Relaxed structures: Pmc21 AlInN2(010) [wurtzite (10-10)] on C2/m Ga2O3(100)

2 cells of AlInN2(010) on 2 of Ga2O3(100), with [101] along [010]; the film is strained by +4.4% and −4.2% in the plane and +0.1% along its normal. The learned potential PET-MAD placed the film on the substrate, for up to three pairs of terminations. DFT then relaxed up to 6 Å on each side of the interface, with the rest of the substrate held and the rest of the film rigid, and the same atoms of each slab alone.

The strained slab of Pmc21 AlInN2(010) [wurtzite (10-10)] alone (16 Al, 16 In and 32 N atoms), relaxed in r2SCAN+rVV10:
64
Lattice="-6.0793 0 0 -3.0397 -5.807 0 0 0 34.56" pbc="T T F"
N -7.65 -4.364 6.851
N -3.091 -1.461 6.851
In -3.251 -5.531 6.985
In -4.771 -2.627 6.985
Al -6.458 -5.58 7.625
Al -1.899 -2.677 7.625
N -4.883 -4.545 7.871
N -6.403 -1.642 7.871
N -2.607 -3.096 9.395
N -4.127 -0.192 9.394
Al -4.182 -4.114 9.599
Al -5.701 -1.211 9.599
N -5.418 -2.927 10.431
N -0.858 -0.023 10.431
In -7.226 -4.167 10.487
In -2.666 -1.264 10.487
In -3.417 -5.607 12.523
In -4.937 -2.704 12.523
N -7.688 -4.373 12.603
N -3.128 -1.469 12.603
Al -6.47 -5.568 13.474
Al -1.911 -2.664 13.474
N -4.884 -4.553 13.628
N -6.404 -1.65 13.628
N -2.606 -3.1 15.164
N -4.126 -0.197 15.164
Al -4.19 -4.117 15.32
Al -5.71 -1.214 15.32
N -5.408 -2.923 16.191
N -0.849 -0.019 16.191
In -7.218 -4.154 16.27
In -2.659 -1.25 16.27
In -3.417 -5.607 18.292
In -4.937 -2.704 18.292
N -7.688 -4.373 18.372
N -3.128 -1.469 18.372
Al -6.47 -5.568 19.243
Al -1.911 -2.664 19.243
N -4.884 -4.553 19.397
N -6.404 -1.65 19.397
N -2.606 -3.1 20.933
N -4.126 -0.197 20.933
Al -4.19 -4.117 21.088
Al -5.71 -1.214 21.088
In -7.218 -4.154 22.039
N -5.408 -2.923 21.96
In -2.659 -1.25 22.039
N -0.849 -0.019 21.96
In -3.43 -5.616 24.065
N -7.697 -4.383 24.126
In -4.95 -2.712 24.065
N -3.138 -1.479 24.126
Al -6.46 -5.569 24.948
Al -1.9 -2.665 24.948
N -4.888 -4.547 25.166
N -6.408 -1.643 25.166
N -2.597 -3.097 26.682
N -4.117 -0.194 26.682
Al -4.172 -4.127 26.925
Al -5.692 -1.224 26.925
In -7.037 -4.077 27.551
In -2.477 -1.173 27.551
N -5.364 -2.913 27.712
N -0.804 -0.009 27.712
